Relaxed crystal structures

BaHf5Sn3 (P-6m2), relaxed in r2SCAN:
{"group": "P-6m2", "cell": {"a": 4.959, "c": 11.212}, "sites": [["Ba", "1a", 0, 0, 0], ["Hf", "1d", "1/3", "2/3", 0.5], ["Hf", "2g", 0, 0, 0.3676], ["Hf", "2i", "2/3", "1/3", 0.2495], ["Sn", "1f", "2/3", "1/3", 0.5], ["Sn", "2h", "1/3", "2/3", 0.2193]]}

BaHf5Sn3 (P4/mmm), relaxed in r2SCAN:
{"group": "P4/mmm", "cell": {"a": 4.488, "c": 11.371}, "sites": [["Ba", "1a", 0, 0, 0], ["Sn", "2h", 0.5, 0.5, 0.1377], ["Hf", "4i", 0, 0.5, 0.3103], ["Hf", "1d", 0.5, 0.5, 0.5], ["Sn", "1b", 0, 0, 0.5]]}

BaHf5Sn3 (I4/mmm), relaxed in r2SCAN:
{"group": "I4/mmm", "cell": {"a": 4.239, "c": 53.988}, "sites": [["Hf", "4c", 0, 0.5, 0], ["Sn", "4e", 0, 0, 0.0405], ["Hf", "4e", 0, 0, 0.4529], ["Hf", "4e", 0, 0, 0.0948], ["Sn", "4e", 0, 0, 0.3989], ["Hf", "8g", 0, 0.5, 0.1412], ["Sn", "4e", 0, 0, 0.3196], ["Ba", "4e", 0, 0, 0.2113]]}

CaHf5Sn3 (I4/mmm), no spin, relaxed in r2SCAN:
{"group": "I4/mmm", "cell": {"a": 4.264, "c": 47.416}, "sites": [["Hf", "4c", 0, 0.5, 0], ["Sn", "4e", 0, 0, 0.046], ["Hf", "4e", 0, 0, 0.4475], ["Hf", "4e", 0, 0, 0.1079], ["Sn", "4e", 0, 0, 0.3859], ["Hf", "8g", 0, 0.5, 0.1594], ["Sn", "4e", 0, 0, 0.295], ["Ca", "4e", 0, 0, 0.2235]]}

BaHf5Sn3 (Pbcm), relaxed in r2SCAN:
{"group": "Pbcm", "cell": {"a": 42.817, "b": 8.276, "c": 5.663}, "sites": [["Hf", "4d", 0.0858, 0.4873, 0.25], ["Hf", "4d", 0.0436, 0.1242, 0.25], ["Hf", "4d", 0.1285, 0.1232, 0.25], ["Hf", "4c", 0.9709, 0.25, 0], ["Hf", "4c", 0.8569, 0.25, 0], ["Sn", "4d", 0.086, 0.8546, 0.25], ["Sn", "4d", 0.0184, 0.4448, 0.25], ["Sn", "4d", 0.1532, 0.4448, 0.25], ["Hf", "4d", 0.2585, 0.9794, 0.25], ["Hf", "4d", 0.2158, 0.625, 0.25], ["Hf", "4d", 0.2961, 0.6291, 0.25], ["Hf", "4c", 0.2004, 0.25, 0], ["Hf", "4c", 0.315, 0.25, 0], ["Sn", "4d", 0.2576, 0.3499, 0.25], ["Sn", "4d", 0.1908, 0.9449, 0.25], ["Sn", "4d", 0.3286, 0.9399, 0.25], ["Ba", "4d", 0.38, 0.5355, 0.25], ["Ba", "4d", 0.4608, -0.0058, 0.25]]}

BaHf5Sn3 (Immm), relaxed in r2SCAN:
{"group": "Immm", "cell": {"a": 4.539, "b": 4.575, "c": 87.228}, "sites": [["Hf", "2b", 0, 0.5, 0.5], ["Hf", "2d", 0.5, 0, 0.5], ["Sn", "4i", 0, 0, 0.0242], ["Hf", "4i", 0, 0, 0.4758], ["Hf", "4j", 0.5, 0, 0.0484], ["Hf", "4j", 0.5, 0, 0.4516], ["Sn", "4i", 0, 0, 0.0726], ["Hf", "4i", 0, 0, 0.4274], ["Hf", "4j", 0.5, 0, 0.0967], ["Hf", "4j", 0.5, 0, 0.4034], ["Sn", "4i", 0, 0, 0.1215], ["Hf", "4i", 0, 0, 0.3791], ["Hf", "4j", 0.5, 0, 0.1448], ["Hf", "4j", 0.5, 0, 0.3552], ["Sn", "4i", 0, 0, 0.3337], ["Ba", "4i", 0, 0, 0.1848], ["Sn", "4i", 0, 0, 0.2984], ["Sn", "4j", 0.5, 0, 0.2786], ["Ba", "4j", 0.5, 0, 0.2341]]}

BaHf5Sn3 (Cmcm), relaxed in r2SCAN:
{"group": "Cmcm", "cell": {"a": 4.412, "b": 15.143, "c": 14.679}, "sites": [["Ba", "4c", 0, 0.1637, 0.25], ["Sn", "4c", 0, 0.8628, 0.25], ["Sn", "8f", 0, 0.6138, 0.0717], ["Hf", "4a", 0, 0, 0], ["Hf", "8f", 0, 0.8077, 0.047], ["Hf", "8f", 0, 0.4239, 0.1328]]}

BaHf5Sn3 (Immm), no spin, relaxed in r2SCAN:
{"group": "Immm", "cell": {"a": 4.43, "b": 4.435, "c": 91.846}, "sites": [["Hf", "2b", 0, 0.5, 0.5], ["Hf", "2d", 0.5, 0, 0.5], ["Sn", "4i", 0, 0, 0.0243], ["Hf", "4i", 0, 0, 0.476], ["Hf", "4j", 0.5, 0, 0.0489], ["Hf", "4j", 0.5, 0, 0.4511], ["Hf", "4i", 0, 0, 0.0743], ["Sn", "4i", 0, 0, 0.4259], ["Hf", "4j", 0.5, 0, 0.0993], ["Hf", "4j", 0.5, 0, 0.4007], ["Sn", "4i", 0, 0, 0.1245], ["Hf", "4i", 0, 0, 0.3756], ["Hf", "4j", 0.5, 0, 0.1482], ["Hf", "4j", 0.5, 0, 0.3517], ["Sn", "4i", 0, 0, 0.3306], ["Ba", "4i", 0, 0, 0.1867], ["Sn", "4i", 0, 0, 0.2966], ["Sn", "4j", 0.5, 0, 0.2778], ["Ba", "4j", 0.5, 0, 0.2356]]}

BaHf5Sn3 (Pmmm), relaxed in r2SCAN:
{"group": "Pmmm", "cell": {"a": 4.524, "b": 4.568, "c": 76.701}, "sites": [["Sn", "1a", 0, 0, 0], ["Hf", "1f", 0.5, 0.5, 0], ["Sn", "2q", 0, 0, 0.0554], ["Hf", "2t", 0.5, 0.5, 0.0554], ["Sn", "2q", 0, 0, 0.1108], ["Hf", "2t", 0.5, 0.5, 0.1109], ["Sn", "2q", 0, 0, 0.1662], ["Hf", "2t", 0.5, 0.5, 0.1663], ["Sn", "2q", 0, 0, 0.2215], ["Hf", "2t", 0.5, 0.5, 0.2216], ["Sn", "2q", 0, 0, 0.2774], ["Hf", "2t", 0.5, 0.5, 0.2766], ["Hf", "2r", 0, 0.5, 0.0277], ["Hf", "2s", 0.5, 0, 0.0277], ["Hf", "2r", 0, 0.5, 0.0831], ["Hf", "2s", 0.5, 0, 0.0831], ["Hf", "2r", 0, 0.5, 0.1385], ["Hf", "2s", 0.5, 0, 0.1385], ["Hf", "2r", 0, 0.5, 0.1939], ["Hf", "2s", 0.5, 0, 0.1939], ["Hf", "2r", 0, 0.5, 0.249], ["Hf", "2s", 0.5, 0, 0.249], ["Hf", "2r", 0, 0.5, 0.304], ["Hf", "2s", 0.5, 0, 0.304], ["Sn", "2t", 0.5, 0.5, 0.3285], ["Ba", "2q", 0, 0, 0.3495], ["Sn", "2t", 0.5, 0.5, 0.3687], ["Sn", "2r", 0, 0.5, 0.3912], ["Ba", "2s", 0.5, 0, 0.4058], ["Ba", "2r", 0, 0.5, 0.4417], ["Sn", "2s", 0.5, 0, 0.4564], ["Sn", "2q", 0, 0, 0.479], ["Ba", "1h", 0.5, 0.5, 0.5]]}

BaHf5Sn3 (C2/m), relaxed in r2SCAN:
{"group": "C2/m", "cell": {"a": 8.374, "b": 14.655, "c": 30.781, "beta": 84.3}, "sites": [["Hf", "4i", 0.2214, 0, 0.049], ["Hf", "8j", 0.862, 0.1216, 0.0454], ["Sn", "4i", 0.5858, 0, 0.0498], ["Sn", "8j", 0.1794, 0.1971, 0.0464], ["Hf", "4i", 0.7279, 0, 0.1389], ["Hf", "8j", 0.0831, 0.1146, 0.1406], ["Hf", "4i", 0.3631, 0, 0.141], ["Sn", "8j", 0.7607, 0.1965, 0.1394], ["Hf", "4i", 0.1525, 0, 0.2325], ["Hf", "8j", 0.7945, 0.1248, 0.2338], ["Sn", "4i", 0.5186, 0, 0.228], ["Sn", "8j", 0.1164, 0.1971, 0.2347], ["Hf", "4i", 0.6826, 0, 0.3096], ["Hf", "8j", 0.0095, 0.1123, 0.3215], ["Sn", "4i", 0.3089, 0, 0.3286], ["Sn", "8j", 0.6884, 0.1963, 0.3316], ["Hf", "4g", 0, 0.3352, 0], ["Hf", "8j", 0.9691, 0.3335, 0.0935], ["Hf", "8j", 0.9372, 0.3314, 0.187], ["Hf", "8j", 0.9046, 0.3325, 0.2834], ["Sn", "4i", 0.0668, 0, 0.4055], ["Ba", "8j", 0.8517, 0.3203, 0.4072], ["Ba", "4i", 0.6711, 0, 0.4209], ["Ba", "4h", 0, 0.1335, 0.5]]}

BaHf5Sn3 (Cmcm), relaxed in r2SCAN:
{"group": "Cmcm", "cell": {"a": 78.43, "b": 8.429, "c": 5.787}, "sites": [["Hf", "4c", 0, 0.2465, 0.25], ["Hf", "4c", 0, 0.601, 0.25], ["Hf", "8g", 0.0212, 0.8772, 0.25], ["Hf", "8e", 0.4701, 0, 0], ["Sn", "8g", 0.0368, 0.192, 0.25], ["Sn", "8g", 0.056, 0.696, 0.25], ["Hf", "8e", 0.0622, 0, 0], ["Hf", "8g", 0.0704, 0.3794, 0.25], ["Hf", "8g", 0.0923, 0.7461, 0.25], ["Sn", "8g", 0.0929, 0.1073, 0.25], ["Hf", "8g", 0.1155, 0.374, 0.25], ["Hf", "8e", 0.1241, 0, 0], ["Sn", "8g", 0.1282, 0.6918, 0.25], ["Sn", "8g", 0.1506, 0.197, 0.25], ["Hf", "8e", 0.3455, 0, 0], ["Hf", "8g", 0.1603, 0.8647, 0.25], ["Sn", "8g", 0.1864, 0.6019, 0.25], ["Ba", "8g", 0.1947, 0.1902, 0.25], ["Ba", "8g", 0.2311, 0.6945, 0.25]]}

BaHf5Sn3 (Pmmn), relaxed in r2SCAN:
{"group": "Pmmn", "origin": 2, "cell": {"a": 4.129, "b": 10.003, "c": 32.04}, "sites": [["Ba", "2a", 0.25, 0.25, 0.1492], ["Ba", "4e", 0.25, 0.5835, 0.15], ["Hf", "2a", 0.25, 0.25, 0.0257], ["Hf", "2a", 0.25, 0.25, 0.2724], ["Hf", "2a", 0.25, 0.25, 0.3695], ["Hf", "2a", 0.25, 0.25, 0.5729], ["Hf", "2a", 0.25, 0.25, 0.672], ["Hf", "4e", 0.25, 0.5836, 0.0256], ["Hf", "4e", 0.25, 0.5852, 0.2761], ["Hf", "4e", 0.25, 0.584, 0.4764], ["Hf", "4e", 0.25, 0.5858, 0.5759], ["Hf", "4e", 0.25, 0.5859, 0.6758], ["Sn", "2a", 0.25, 0.25, 0.4729], ["Sn", "2a", 0.25, 0.25, 0.772], ["Sn", "2a", 0.25, 0.25, 0.9278], ["Sn", "4e", 0.25, 0.5739, 0.3755], ["Sn", "4e", 0.25, 0.577, 0.7735], ["Sn", "4e", 0.25, 0.5826, 0.928]]}
